Relaxed point defects in HoNiAl4 (Cmcm)

Each is one defect in a periodic cell, named by the atoms that it adds and removes. Nearby atoms may have rearranged, and its site needn't be the most stable one. Unless it was free, the lattice is the bulk crystal's, which may come from another functional.

One interstitial H atom (Al16HHo4Ni4), relaxed in r2SCAN with the lattice free:
25
Lattice="0 0 -13.1964 -4.0286 0.0006 -19.7946 6.0417 7.6471 39.5893" pbc="T T T"
Al 0.003 1.17 -8.251
Ni 0.003 3.466 -8.247
Al -0.011 4.763 -6.252
Ho -0.025 1.782 -4.95
Al -0.011 4.763 -3.648
Ni 0.003 3.466 -1.652
Al 0.003 1.17 -1.648
Al 0.019 4.763 0.343
Ho 0.031 1.784 1.648
Al 0.019 4.763 2.953
Al 2.017 2.896 3.632
Ho 2.019 5.846 4.953
Al 2.018 2.903 6.198
H 2.016 2.638 8.247
Ni 2.02 4.184 8.247
Al 2.021 6.482 8.247
Al 2.018 2.903 10.295
Ho 2.019 5.846 11.541
Al 2.017 2.896 12.861
Ni 2.018 4.175 14.845
Al 2.017 6.469 14.845
Al 4.033 7.638 19.779
Al 4.033 7.638 23.107
Al 4.03 7.64 26.392
Al 4.03 7.64 29.691
